Relaxed structures from a DFT study of P substituting for Mo at the coincidence interface of tetragonal MoSi2(110) with Ti-terminated TiN(111)

They can include metastable forms and reference structures, such as a clean host or a free molecule. Learned potentials proposed many of the starting structures, and made any amorphous part.

A periodic cell (Mo26PSi54), relaxed in r2SCAN:
81
Lattice="9.6053 0 0 0 9.6053 0 4.8027 4.8027 11.7272" pbc="T T T"
P 0.523 9.593 0.475
Si 7.94 1.625 1.212
Si 7.942 7.951 1.211
Si 4.796 1.603 1.265
Si 1.652 1.738 1.341
Si 1.596 4.788 1.266
Si 4.809 4.788 1.252
Si 7.969 4.788 1.265
Si 1.651 7.837 1.339
Si 4.797 7.973 1.265
Si 3.23 3.215 2.623
Si 6.399 3.184 2.591
Si 9.595 3.198 2.587
Si 3.23 6.361 2.622
Si 6.4 6.393 2.591
Si 9.595 6.377 2.587
Si 3.224 9.59 2.617
Si 6.404 9.591 2.575
Si 9.673 9.591 2.724
Mo 8.015 8 3.85
Mo 8.014 11.181 3.85
Mo 1.623 1.612 3.908
Mo 1.602 4.788 3.887
Mo 4.809 4.788 3.894
Mo 7.998 4.788 3.882
Mo 1.623 7.964 3.907
Mo 4.806 7.987 3.885
Mo 4.806 11.194 3.885
Si 3.205 3.194 5.189
Si 6.408 3.185 5.171
Si 9.603 3.192 5.171
Si 3.205 6.382 5.189
Si 6.408 6.391 5.17
Si 9.603 6.384 5.17
Si 3.203 9.59 5.181
Si 6.407 9.59 5.159
Si 9.621 9.59 5.202
Si 4.799 4.788 6.52
Si 7.996 4.788 6.503
Si 11.193 4.788 6.504
Si 4.8 7.994 6.499
Si 7.998 7.988 6.492
Si 11.204 7.981 6.508
Si 4.799 11.187 6.499
Si 7.998 11.193 6.492
Si 11.205 11.2 6.508
Mo 3.191 6.391 7.786
Mo 6.393 6.394 7.795
Mo 9.591 6.39 7.784
Mo 3.192 9.59 7.781
Mo 6.403 9.591 7.771
Mo 9.596 9.59 7.788
Mo 3.191 12.79 7.786
Mo 6.393 12.787 7.795
Mo 9.591 12.791 7.784
Si 4.765 4.788 9.089
Si 7.982 4.788 9.081
Si 11.187 4.788 9.076
Si 4.773 8.004 9.068
Si 8 7.993 9.067
Si 11.21 7.971 9.082
Si 4.774 11.178 9.068
Si 8 11.188 9.067
Si 11.211 11.211 9.082
Si 12.834 6.348 10.432
Si 9.578 6.395 10.402
Si 6.396 6.461 10.38
Si 6.404 9.59 10.387
Si 9.598 9.591 10.398
Si 12.778 9.59 10.396
Si 6.396 12.721 10.38
Si 9.579 12.785 10.402
Si 12.834 12.833 10.432
Mo 11.159 4.788 11.691
Mo 7.995 7.997 11.701
Mo 11.175 8.001 11.692
Mo 14.384 8.034 11.688
Mo 14.384 11.147 11.688
Mo 7.995 11.183 11.7
Mo 11.176 11.181 11.692
Mo 7.968 14.392 11.708

A periodic cell (Mo23N27PSi48Ti36), relaxed in r2SCAN with the first 30 atoms held:
135
Lattice="9.0347 0 0 4.4959 7.8367 0 1.122 0.6498 23.1592" pbc="T T T"
N 4.575 0.824 18.735
N 7.619 0.826 18.731
N 10.599 6.022 18.735
N 1.582 0.815 18.808
N 3.077 3.427 18.798
N 6.093 3.426 18.796
N 9.101 3.43 18.808
N 4.576 6.045 18.796
N 7.597 6.046 18.795
Ti 10.593 7.781 19.708
Ti 4.598 2.538 19.904
Ti 7.581 2.529 19.942
Ti 9.111 5.201 19.949
Ti 12.098 5.189 19.904
Ti 7.618 7.779 19.949
Ti 13.574 7.781 19.942
Ti 10.602 2.553 20.034
Ti 6.102 5.18 20.008
Si 3.794 1.314 22.154
Si 8.425 1.292 22.162
Si 6.063 2.586 22.18
Si 10.635 5.101 22.154
Si 12.868 6.437 22.18
Si 8.304 6.455 22.191
Mo 10.596 7.782 22.228
Mo 3.839 3.869 22.322
Mo 8.341 3.868 22.303
Mo 6.079 7.775 22.303
Si 10.629 2.568 22.502
Si 6.068 5.16 22.481
Si 6.104 2.562 1.343
Si 8.348 3.867 1.341
Si 3.832 6.484 1.343
Si 8.361 6.488 1.293
Si 6.081 7.782 1.342
Si 10.592 7.781 1.284
Mo 3.846 1.249 1.352
Mo 8.347 1.247 1.392
Si 1.607 2.576 1.411
Si 3.811 3.853 1.404
Mo 6.105 5.182 1.385
Mo 10.605 5.179 1.351
Si 2.733 0.607 3.615
Si 7.233 0.602 3.623
Si 4.96 1.893 3.612
Si 9.472 1.899 3.629
Mo 2.708 3.214 3.638
Mo 7.225 3.216 3.642
Si 4.983 4.532 3.621
Si 9.494 4.533 3.615
Si 7.214 5.824 3.61
Si 11.717 5.825 3.612
Mo 4.957 7.131 3.642
Mo 9.475 7.134 3.62
Si 3.817 3.857 5.85
Si 8.376 6.497 5.823
Mo 3.839 1.261 5.898
Mo 8.357 1.254 5.901
Si 6.107 2.566 5.898
Si 10.635 2.573 5.897
Si 8.343 3.86 5.893
Mo 6.093 5.175 5.911
Mo 10.611 5.168 5.898
Si 12.872 6.486 5.898
Si 6.072 7.782 5.893
Si 10.581 7.774 5.889
Si 7.291 5.869 8.026
Si 7.255 0.615 8.107
Si 9.447 1.885 8.091
Si 4.923 4.498 8.06
Mo 9.464 7.128 8.117
Si 2.719 0.604 8.178
Si 4.969 1.907 8.198
Mo 2.735 3.23 8.156
Mo 7.2 3.254 8.207
Si 9.484 4.523 8.178
Si 11.733 5.827 8.198
Mo 4.978 7.092 8.207
P 6.195 5.234 9.922
Si 10.546 2.522 10.142
Si 10.613 7.794 10.178
Mo 8.342 1.245 10.328
Mo 3.833 1.224 10.38
Mo 10.576 5.181 10.381
Si 6.134 2.42 10.633
Si 12.757 6.583 10.633
Si 8.461 3.736 10.667
Si 8.46 6.546 10.673
Si 6.022 7.944 10.666
Si 3.534 3.693 10.756
Ti 10.626 2.567 12.637
Ti 6.09 5.173 12.575
Ti 10.568 7.766 12.673
Ti 4.601 2.577 12.79
Ti 7.588 2.578 12.818
Ti 9.073 5.166 12.797
Ti 12.131 5.174 12.789
Ti 7.568 7.764 12.796
Ti 13.619 7.764 12.818
N 3.075 1.695 13.906
N 6.095 1.685 13.908
N 9.118 1.694 13.903
N 4.615 4.319 13.899
N 7.562 4.318 13.9
N 10.607 4.288 13.906
N 6.08 6.876 13.9
N 9.086 6.908 13.917
N 12.101 6.913 13.909
Ti 1.576 0.832 15.111
Ti 4.609 0.812 15.077
Ti 7.584 0.806 15.085
Ti 3.067 3.422 15.101
Ti 6.09 3.45 15.105
Ti 9.113 3.418 15.11
Ti 4.595 6.03 15.105
Ti 7.567 6.028 15.099
Ti 10.605 6.058 15.077
N 4.576 2.568 16.336
N 7.611 2.568 16.338
N 10.611 2.558 16.341
N 9.095 5.157 16.338
N 12.111 5.156 16.336
N 7.571 7.787 16.338
N 10.592 7.781 16.313
N 13.623 7.788 16.338
N 6.089 5.172 16.369
Ti 6.1 1.707 17.54
Ti 9.073 6.9 17.541
Ti 12.123 6.907 17.54
Ti 3.083 1.689 17.582
Ti 9.108 1.688 17.59
Ti 4.595 4.306 17.61
Ti 7.587 4.301 17.628
Ti 10.607 4.298 17.582
Ti 6.08 6.905 17.628

A periodic cell (Mo23N27PSi48Ti36), relaxed in r2SCAN with the first 30 atoms held:
135
Lattice="9.0347 0 0 4.4959 7.8367 0 1.122 0.6498 23.1592" pbc="T T T"
N 4.575 0.824 18.735
N 7.619 0.826 18.731
N 10.599 6.022 18.735
N 1.582 0.815 18.808
N 3.077 3.427 18.798
N 6.093 3.426 18.796
N 9.101 3.43 18.808
N 4.576 6.045 18.796
N 7.597 6.046 18.795
Ti 10.593 7.781 19.708
Ti 4.598 2.538 19.904
Ti 7.581 2.529 19.942
Ti 9.111 5.201 19.949
Ti 12.098 5.189 19.904
Ti 7.618 7.779 19.949
Ti 13.574 7.781 19.942
Ti 10.602 2.553 20.034
Ti 6.102 5.18 20.008
Si 3.794 1.314 22.154
Si 8.425 1.292 22.162
Si 6.063 2.586 22.18
Si 10.635 5.101 22.154
Si 12.868 6.437 22.18
Si 8.304 6.455 22.191
Mo 10.596 7.782 22.228
Mo 3.839 3.869 22.322
Mo 8.341 3.868 22.303
Mo 6.079 7.775 22.303
Si 10.629 2.568 22.502
Si 6.068 5.16 22.481
Mo 3.828 1.25 1.342
Si 6.086 2.563 1.346
Si 8.33 3.869 1.343
Mo 10.586 5.179 1.341
Si 3.814 6.484 1.343
Si 8.341 6.488 1.295
Si 6.064 7.782 1.347
Si 10.573 7.781 1.29
Mo 8.328 1.248 1.381
Si 1.59 2.578 1.415
Si 3.797 3.856 1.405
Mo 6.089 5.183 1.382
Si 2.699 0.608 3.613
Si 7.2 0.606 3.615
Si 4.925 1.898 3.613
Si 9.437 1.902 3.626
Mo 2.678 3.215 3.63
Mo 7.193 3.216 3.63
Si 4.95 4.535 3.631
Si 9.456 4.537 3.604
Si 7.177 5.825 3.632
Si 11.682 5.826 3.61
Mo 4.92 7.136 3.628
Mo 9.435 7.137 3.613
Mo 3.792 1.264 5.898
Mo 8.31 1.257 5.877
Si 6.066 2.585 5.889
Si 10.578 2.577 5.871
Si 3.785 3.873 5.877
Si 8.293 3.874 5.911
Mo 6.039 5.18 5.893
Mo 10.558 5.173 5.869
Si 8.302 6.486 5.868
Si 12.828 6.482 5.889
Si 6.018 7.774 5.89
Si 10.534 7.781 5.854
Si 7.193 0.609 8.085
Si 4.92 1.927 8.148
Si 9.409 1.896 8.088
Mo 2.665 3.226 8.13
Si 11.62 5.809 8.104
Mo 9.383 7.15 8.1
Si 2.644 0.603 8.168
Mo 7.173 3.241 8.177
Si 4.895 4.532 8.211
Si 9.452 4.55 8.216
Si 7.139 5.83 8.178
Mo 4.861 7.114 8.19
Si 10.514 2.624 10.172
Si 10.525 8.017 10.159
Mo 8.3 1.275 10.334
Mo 3.811 1.245 10.353
Mo 6.003 5.197 10.419
Si 8.27 6.494 10.415
Si 6.089 2.618 10.53
Si 3.674 3.756 10.522
Si 8.329 3.81 10.502
Si 12.962 6.625 10.564
Si 6.04 7.939 10.553
P 10.782 5.921 10.96
Ti 10.664 2.491 12.645
Ti 9.133 5.193 12.63
Ti 12.186 5.188 12.74
Ti 7.605 7.758 12.728
Ti 10.644 7.777 12.718
Ti 4.623 2.59 12.756
Ti 7.614 2.585 12.777
Ti 13.664 7.783 12.808
Ti 6.123 5.172 12.962
N 10.64 4.283 13.836
N 3.124 1.676 13.882
N 6.117 1.7 13.885
N 9.127 1.7 13.891
N 4.609 4.289 13.944
N 7.648 4.299 13.92
N 6.118 6.923 13.939
N 9.119 6.905 13.876
N 12.142 6.921 13.914
Ti 10.626 6.035 15.048
Ti 1.604 0.819 15.099
Ti 4.623 0.818 15.054
Ti 7.619 0.824 15.081
Ti 3.111 3.432 15.093
Ti 6.109 3.411 15.142
Ti 9.125 3.434 15.083
Ti 4.582 6.042 15.143
Ti 7.641 6.046 15.121
N 4.584 2.559 16.337
N 7.638 2.566 16.342
N 10.625 2.563 16.337
N 9.123 5.156 16.333
N 12.115 5.153 16.341
N 7.592 7.793 16.338
N 10.607 7.779 16.304
N 13.636 7.798 16.346
N 6.11 5.176 16.379
Ti 6.106 1.705 17.542
Ti 9.083 6.9 17.542
Ti 12.127 6.908 17.545
Ti 3.093 1.688 17.578
Ti 9.113 1.687 17.59
Ti 4.599 4.305 17.617
Ti 7.596 4.299 17.626
Ti 10.615 4.304 17.576
Ti 6.086 6.906 17.636

A periodic cell (Mo23N27PSi48Ti36), relaxed in r2SCAN with the first 30 atoms held:
135
Lattice="9.0347 0 0 4.4959 7.8367 0 1.122 0.6498 23.1592" pbc="T T T"
N 4.575 0.824 18.735
N 7.619 0.826 18.731
N 10.599 6.022 18.735
N 1.582 0.815 18.808
N 3.077 3.427 18.798
N 6.093 3.426 18.796
N 9.101 3.43 18.808
N 4.576 6.045 18.796
N 7.597 6.046 18.795
Ti 10.593 7.781 19.708
Ti 4.598 2.538 19.904
Ti 7.581 2.529 19.942
Ti 9.111 5.201 19.949
Ti 12.098 5.189 19.904
Ti 7.618 7.779 19.949
Ti 13.574 7.781 19.942
Ti 10.602 2.553 20.034
Ti 6.102 5.18 20.008
Si 3.794 1.314 22.154
Si 8.425 1.292 22.162
Si 6.063 2.586 22.18
Si 10.635 5.101 22.154
Si 12.868 6.437 22.18
Si 8.304 6.455 22.191
Mo 10.596 7.782 22.228
Mo 3.839 3.869 22.322
Mo 8.341 3.868 22.303
Mo 6.079 7.775 22.303
Si 10.629 2.568 22.502
Si 6.068 5.16 22.481
Mo 3.85 1.251 1.34
Si 6.107 2.564 1.344
Si 8.353 3.87 1.343
Mo 10.609 5.181 1.34
Si 3.836 6.485 1.344
Si 8.363 6.489 1.296
Si 6.087 7.783 1.343
Si 10.595 7.781 1.288
Mo 8.349 1.248 1.382
Si 1.611 2.578 1.413
Si 3.818 3.857 1.408
Mo 6.111 5.184 1.378
Si 2.741 0.608 3.61
Si 7.245 0.608 3.623
Si 4.967 1.898 3.605
Si 9.479 1.902 3.624
Mo 2.717 3.218 3.631
Mo 7.232 3.221 3.622
Si 4.992 4.536 3.634
Si 9.5 4.538 3.61
Si 7.22 5.827 3.626
Si 11.726 5.828 3.605
Mo 4.966 7.133 3.622
Mo 9.481 7.136 3.612
Mo 3.857 1.261 5.876
Mo 8.371 1.26 5.866
Si 6.122 2.574 5.878
Si 10.636 2.572 5.899
Si 3.84 3.868 5.875
Si 8.352 3.866 5.875
Mo 6.103 5.179 5.906
Mo 10.621 5.181 5.876
Si 8.37 6.492 5.87
Si 12.887 6.492 5.879
Si 6.082 7.784 5.874
Si 10.6 7.784 5.871
Si 2.734 0.613 8.131
Si 7.295 0.636 8.114
Si 4.992 1.906 8.147
Mo 2.731 3.226 8.122
Si 9.501 4.529 8.131
Si 11.746 5.844 8.148
Mo 4.979 7.128 8.15
Mo 9.491 7.141 8.13
Si 9.436 1.876 8.171
Mo 7.235 3.234 8.15
Si 4.97 4.523 8.198
Si 7.226 5.83 8.187
Si 10.608 2.556 10.163
Mo 3.848 1.256 10.347
Mo 10.613 5.176 10.347
Si 10.381 7.657 10.313
Si 6.075 2.64 10.436
Mo 6.085 5.168 10.418
Si 12.923 6.42 10.437
Si 3.73 3.805 10.546
Si 8.416 3.777 10.46
Si 8.285 6.443 10.477
Si 6.037 7.884 10.459
P 7.69 0.866 11.031
Ti 10.669 2.592 12.643
Ti 4.588 2.586 12.746
Ti 7.569 2.555 12.732
Ti 9.055 5.156 12.725
Ti 12.133 5.157 12.745
Ti 7.551 7.753 12.724
Ti 13.589 7.759 12.732
Ti 10.588 7.779 12.789
Ti 6.079 5.168 12.963
N 3.086 1.68 13.875
N 6.08 1.692 13.909
N 9.119 1.695 13.852
N 4.563 4.288 13.941
N 7.605 4.288 13.923
N 10.6 4.306 13.875
N 6.076 6.928 13.923
N 9.057 6.891 13.886
N 12.1 6.897 13.909
Ti 1.576 0.807 15.092
Ti 4.581 0.814 15.062
Ti 7.603 0.817 15.079
Ti 3.069 3.423 15.091
Ti 6.093 3.406 15.129
Ti 9.092 3.43 15.092
Ti 7.598 6.046 15.142
Ti 10.593 6.033 15.063
Ti 4.558 6.055 15.129
N 4.569 2.559 16.34
N 7.615 2.561 16.343
N 10.603 2.554 16.336
N 9.101 5.149 16.338
N 12.1 5.155 16.34
N 7.567 7.796 16.338
N 10.588 7.778 16.307
N 13.618 7.796 16.343
N 6.084 5.169 16.38
Ti 6.098 1.703 17.545
Ti 9.072 6.9 17.54
Ti 12.118 6.907 17.545
Ti 3.082 1.688 17.58
Ti 9.102 1.684 17.585
Ti 4.592 4.305 17.62
Ti 7.589 4.298 17.63
Ti 10.605 4.297 17.58
Ti 6.078 6.908 17.63

A periodic cell (Mo23N27PSi48Ti36), relaxed in r2SCAN with the first 30 atoms held:
135
Lattice="9.0347 0 0 4.4959 7.8367 0 1.122 0.6498 23.1592" pbc="T T T"
N 4.575 0.824 18.735
N 7.619 0.826 18.731
N 10.599 6.022 18.735
N 1.582 0.815 18.808
N 3.077 3.427 18.798
N 6.093 3.426 18.796
N 9.101 3.43 18.808
N 4.576 6.045 18.796
N 7.597 6.046 18.795
Ti 10.593 7.781 19.708
Ti 4.598 2.538 19.904
Ti 7.581 2.529 19.942
Ti 9.111 5.201 19.949
Ti 12.098 5.189 19.904
Ti 7.618 7.779 19.949
Ti 13.574 7.781 19.942
Ti 10.602 2.553 20.034
Ti 6.102 5.18 20.008
Si 3.794 1.314 22.154
Si 8.425 1.292 22.162
Si 6.063 2.586 22.18
Si 10.635 5.101 22.154
Si 12.868 6.437 22.18
Si 8.304 6.455 22.191
Mo 10.596 7.782 22.228
Mo 3.839 3.869 22.322
Mo 8.341 3.868 22.303
Mo 6.079 7.775 22.303
Si 10.629 2.568 22.502
Si 6.068 5.16 22.481
Mo 3.838 1.249 1.338
Si 6.097 2.558 1.338
Si 8.342 3.864 1.335
Mo 10.601 5.171 1.338
Si 3.826 6.48 1.338
Si 8.355 6.484 1.292
Si 6.076 7.777 1.335
Si 10.586 7.776 1.279
Mo 8.338 1.242 1.381
Si 1.602 2.573 1.411
Si 3.808 3.851 1.403
Mo 6.101 5.179 1.381
Si 2.72 0.592 3.592
Si 7.213 0.59 3.627
Si 4.953 1.884 3.594
Si 9.452 1.887 3.615
Mo 2.696 3.207 3.643
Mo 7.213 3.208 3.617
Si 4.978 4.528 3.628
Si 9.474 4.529 3.592
Si 7.205 5.819 3.625
Si 11.707 5.823 3.594
Mo 4.945 7.124 3.617
Mo 9.461 7.125 3.591
Si 8.378 6.498 5.831
Mo 8.33 1.237 5.86
Mo 3.819 1.251 5.865
Si 10.592 2.548 5.862
Si 6.093 2.56 5.864
Si 3.826 3.861 5.872
Si 8.314 3.868 5.869
Mo 6.098 5.177 5.902
Mo 10.593 5.155 5.865
Si 12.86 6.475 5.864
Si 10.526 7.742 5.928
Si 6.065 7.751 5.869
Si 7.218 0.593 8.063
Si 2.639 0.653 8.089
Si 4.936 1.881 8.109
Si 9.398 1.856 8.075
Mo 2.667 3.191 8.105
Mo 7.188 3.202 8.143
Si 9.487 4.428 8.089
Si 11.695 5.811 8.109
Mo 4.927 7.105 8.142
Si 4.871 4.467 8.199
Si 6.99 5.693 8.295
P 8.921 6.812 8.854
Si 10.598 7.783 10.134
Si 10.517 2.504 10.151
Mo 3.789 1.126 10.298
Mo 8.299 1.219 10.32
Mo 10.469 5.19 10.298
Si 6.054 2.458 10.5
Si 3.618 3.741 10.518
Mo 5.856 5.037 10.456
Si 12.752 6.493 10.501
Si 8.318 3.764 10.587
Si 5.977 7.805 10.586
Si 8.038 6.301 10.824
Ti 10.63 2.571 12.622
Ti 10.583 7.776 12.634
Ti 4.615 2.605 12.731
Ti 12.162 5.172 12.732
Ti 7.575 2.563 12.787
Ti 9.103 5.161 12.821
Ti 7.579 7.794 12.821
Ti 13.6 7.76 12.787
Ti 6.142 5.204 12.948
N 3.094 1.713 13.882
N 6.09 1.689 13.892
N 9.118 1.694 13.882
N 4.594 4.307 13.932
N 10.633 4.297 13.882
N 9.103 6.919 13.917
N 12.103 6.907 13.892
N 7.625 4.288 13.954
N 6.087 6.946 13.954
Ti 1.581 0.828 15.112
Ti 4.617 0.829 15.067
Ti 7.598 0.814 15.06
Ti 3.084 3.432 15.091
Ti 6.103 3.425 15.132
Ti 9.112 3.424 15.112
Ti 4.58 6.054 15.133
Ti 10.624 6.057 15.066
Ti 7.604 6.05 15.16
N 4.578 2.567 16.34
N 7.62 2.559 16.344
N 10.619 2.563 16.349
N 9.114 5.156 16.348
N 12.112 5.158 16.34
N 7.58 7.804 16.349
N 10.6 7.785 16.306
N 13.619 7.801 16.344
N 6.096 5.176 16.387
Ti 6.102 1.704 17.544
Ti 9.075 6.902 17.547
Ti 12.121 6.91 17.543
Ti 3.087 1.691 17.583
Ti 9.108 1.687 17.591
Ti 4.595 4.307 17.614
Ti 7.591 4.3 17.638
Ti 10.611 4.301 17.583
Ti 6.08 6.909 17.638

A slab (Mo23N27PSi48Ti36, net moment 4.4 μB), relaxed in r2SCAN with the first 30 atoms held:
135
Lattice="9.0347 0 0 4.4959 7.8367 0 0 0 33.79" pbc="T T F"
N 1.582 0.814 12.535
N 4.575 0.823 12.461
N 7.62 0.825 12.458
N 3.077 3.426 12.525
N 6.094 3.425 12.522
N 9.102 3.429 12.535
N 4.577 6.044 12.522
N 7.598 6.045 12.522
N 10.599 6.021 12.461
Ti 10.594 7.78 13.434
Ti 4.599 2.537 13.63
Ti 3.063 5.188 13.63
Ti 7.581 2.528 13.669
Ti 6.103 5.179 13.734
Ti 9.111 5.2 13.676
Ti 4.539 7.78 13.669
Ti 7.618 7.778 13.676
Ti 1.567 2.552 13.761
Si 3.794 1.313 15.881
Si 8.425 1.291 15.889
Si 6.064 2.585 15.906
Si 10.635 5.1 15.881
Si 3.833 6.436 15.906
Si 8.305 6.454 15.917
Mo 3.84 3.868 16.049
Mo 8.342 3.867 16.03
Mo 6.08 7.774 16.03
Mo 10.596 7.781 15.954
Si 1.594 2.567 16.229
Si 6.069 5.159 16.208
P 7.589 6.035 4.738
Ti 7.602 2.547 6.504
Ti 1.579 2.559 6.509
Ti 4.592 2.562 6.511
Ti 3.081 5.17 6.512
Ti 6.117 5.188 6.478
Ti 9.07 5.188 6.477
Ti 7.587 7.748 6.476
Ti 4.566 7.789 6.504
Ti 10.614 7.791 6.505
N 3.082 1.709 7.611
N 6.099 1.69 7.609
N 9.112 1.689 7.613
N 4.567 4.289 7.614
N 7.597 4.295 7.607
N 10.626 4.285 7.611
N 6.08 6.914 7.607
N 9.097 6.913 7.604
N 12.109 6.912 7.609
Ti 1.587 0.819 8.828
Ti 4.587 0.821 8.805
Ti 7.608 0.818 8.807
Ti 3.08 3.428 8.822
Ti 6.088 3.431 8.823
Ti 9.109 3.431 8.829
Ti 4.58 6.036 8.823
Ti 7.589 6.039 8.815
Ti 10.603 6.032 8.806
N 10.594 7.78 10.043
N 1.575 2.556 10.076
N 4.581 2.564 10.068
N 7.611 2.569 10.066
N 3.077 5.16 10.068
N 6.089 5.171 10.086
N 9.098 5.158 10.066
N 4.59 7.785 10.066
N 7.575 7.787 10.066
Ti 3.086 1.689 11.317
Ti 6.102 1.703 11.268
Ti 9.102 1.683 11.319
Ti 4.594 4.305 11.336
Ti 7.588 4.301 11.349
Ti 10.609 4.299 11.317
Ti 6.081 6.904 11.349
Ti 9.074 6.9 11.268
Ti 12.123 6.908 11.268
Si 2.709 0.593 18.235
Si 7.218 0.591 18.183
Mo 4.968 1.897 18.226
Si 7.224 3.209 18.236
Si 9.471 4.516 18.235
Mo 11.727 5.826 18.226
Si 4.953 7.131 18.236
Si 9.48 7.134 18.186
Mo 9.467 1.894 18.266
Si 2.727 3.223 18.307
Si 4.937 4.503 18.296
Mo 7.229 5.831 18.264
Si 3.854 1.25 20.502
Si 8.357 1.251 20.521
Si 1.558 2.546 20.527
Si 6.083 2.542 20.499
Mo 3.832 3.863 20.521
Mo 8.35 3.857 20.506
Si 6.104 5.179 20.528
Si 10.612 5.181 20.502
Si 3.807 6.472 20.499
Si 8.335 6.471 20.52
Mo 6.075 7.784 20.506
Mo 10.595 7.779 20.502
Si 2.704 0.586 22.768
Si 7.21 0.586 22.77
Mo 4.964 1.903 22.766
Mo 9.48 1.901 22.785
Si 2.714 3.215 22.78
Si 7.226 3.218 22.767
Si 4.96 4.516 22.8
Si 9.464 4.514 22.768
Mo 7.215 5.822 22.758
Mo 11.731 5.819 22.766
Si 4.962 7.127 22.768
Si 9.472 7.129 22.788
Si 3.851 1.257 25.042
Si 6.079 2.547 25.042
Mo 3.85 3.873 25.031
Mo 8.345 3.865 25.011
Si 10.616 5.175 25.042
Si 3.809 6.466 25.042
Mo 6.08 7.776 25.011
Mo 10.576 7.768 25.029
Si 8.364 1.255 25.062
Si 1.564 2.549 25.064
Si 6.132 5.194 25.108
Si 8.296 6.448 25.105
Si 2.675 0.603 27.248
Mo 4.965 1.902 27.192
Mo 9.482 1.902 27.196
Si 7.254 3.201 27.248
Si 9.464 4.481 27.247
Mo 11.73 5.821 27.192
Si 4.961 7.16 27.248
Si 7.183 0.571 27.314
Si 2.746 3.234 27.315
Si 4.932 4.499 27.295
Si 9.494 7.142 27.294

A slab (Mo23N27PSi48Ti36, net moment 5.3 μB), relaxed in r2SCAN with the first 30 atoms held:
135
Lattice="9.0347 0 0 4.4959 7.8367 0 0 0 33.79" pbc="T T F"
N 1.582 0.814 12.535
N 4.575 0.823 12.461
N 7.62 0.825 12.458
N 3.077 3.426 12.525
N 6.094 3.425 12.522
N 9.102 3.429 12.535
N 4.577 6.044 12.522
N 7.598 6.045 12.522
N 10.599 6.021 12.461
Ti 10.594 7.78 13.434
Ti 4.599 2.537 13.63
Ti 3.063 5.188 13.63
Ti 7.581 2.528 13.669
Ti 6.103 5.179 13.734
Ti 9.111 5.2 13.676
Ti 4.539 7.78 13.669
Ti 7.618 7.778 13.676
Ti 1.567 2.552 13.761
Si 3.794 1.313 15.881
Si 8.425 1.291 15.889
Si 6.064 2.585 15.906
Si 10.635 5.1 15.881
Si 3.833 6.436 15.906
Si 8.305 6.454 15.917
Mo 3.84 3.868 16.049
Mo 8.342 3.867 16.03
Mo 6.08 7.774 16.03
Mo 10.596 7.781 15.954
Si 1.594 2.567 16.229
Si 6.069 5.159 16.208
Ti 1.581 2.56 6.502
Ti 4.59 2.564 6.504
Ti 7.603 2.56 6.503
Ti 3.082 5.168 6.504
Ti 6.092 5.173 6.505
Ti 9.096 5.171 6.503
Ti 4.578 7.783 6.503
Ti 7.586 7.779 6.503
Ti 10.602 7.785 6.504
N 3.084 1.688 7.61
N 6.098 1.69 7.606
N 9.114 1.69 7.611
N 4.586 4.3 7.612
N 7.597 4.299 7.613
N 10.607 4.297 7.61
N 6.084 6.913 7.613
N 9.094 6.911 7.607
N 12.109 6.911 7.606
Ti 1.583 0.816 8.828
Ti 4.592 0.818 8.804
Ti 7.609 0.818 8.805
Ti 3.081 3.428 8.822
Ti 6.093 3.43 8.821
Ti 9.105 3.429 8.828
Ti 4.581 6.041 8.821
Ti 7.59 6.04 8.822
Ti 10.603 6.038 8.804
N 10.597 7.782 10.044
N 1.576 2.557 10.074
N 4.581 2.564 10.066
N 7.611 2.566 10.068
N 3.078 5.159 10.066
N 6.09 5.172 10.086
N 9.097 5.159 10.066
N 4.587 7.787 10.068
N 7.576 7.786 10.066
Ti 3.087 1.688 11.316
Ti 6.101 1.703 11.27
Ti 9.103 1.684 11.323
Ti 4.594 4.305 11.335
Ti 10.609 4.3 11.316
Ti 9.075 6.901 11.271
Ti 12.122 6.907 11.27
Ti 7.588 4.3 11.351
Ti 6.08 6.905 11.351
Si 2.709 0.593 18.232
Si 7.218 0.592 18.179
Mo 4.968 1.898 18.232
Si 7.226 3.21 18.235
Si 9.47 4.516 18.233
Mo 11.726 5.827 18.231
Si 4.953 7.132 18.233
Si 9.481 7.136 18.183
Mo 9.468 1.894 18.271
Si 2.728 3.224 18.304
Si 4.936 4.503 18.293
Mo 7.229 5.831 18.268
Si 3.856 1.255 20.5
Si 8.357 1.253 20.518
Si 1.557 2.547 20.523
Si 6.085 2.545 20.501
Mo 3.831 3.864 20.524
Mo 8.349 3.859 20.516
Si 6.105 5.179 20.519
Si 10.609 5.181 20.503
Si 3.802 6.473 20.497
Si 8.336 6.471 20.512
Mo 6.077 7.783 20.514
Mo 10.594 7.781 20.506
Si 2.707 0.594 22.758
Si 7.21 0.593 22.77
Mo 4.971 1.913 22.773
Mo 9.48 1.903 22.791
Si 2.71 3.22 22.779
Si 7.236 3.219 22.791
Si 4.95 4.511 22.774
Si 9.458 4.507 22.791
Mo 7.217 5.819 22.774
Mo 11.72 5.819 22.773
Si 4.954 7.129 22.758
Si 9.481 7.136 22.763
Si 8.367 1.249 25.046
Si 3.858 1.279 25.025
Si 1.569 2.545 25.047
Mo 3.847 3.884 25.023
Si 6.082 5.208 25.022
Si 3.788 6.472 25.025
Si 8.311 6.498 25.018
Mo 6.083 7.773 24.99
Mo 10.569 7.777 25.021
Si 6.092 2.549 25.082
Mo 8.332 3.89 25.106
Si 10.61 5.166 25.082
Si 2.691 0.633 27.201
Mo 9.531 1.819 27.172
Mo 4.975 1.917 27.201
Mo 11.713 5.82 27.201
Si 4.928 7.162 27.202
Si 7.246 0.528 27.312
Si 2.753 3.159 27.313
Si 4.811 4.438 27.348
P 7.561 5.22 27.286
Si 9.607 7.216 27.347
Si 7.32 2.952 27.489
Si 9.648 4.301 27.488
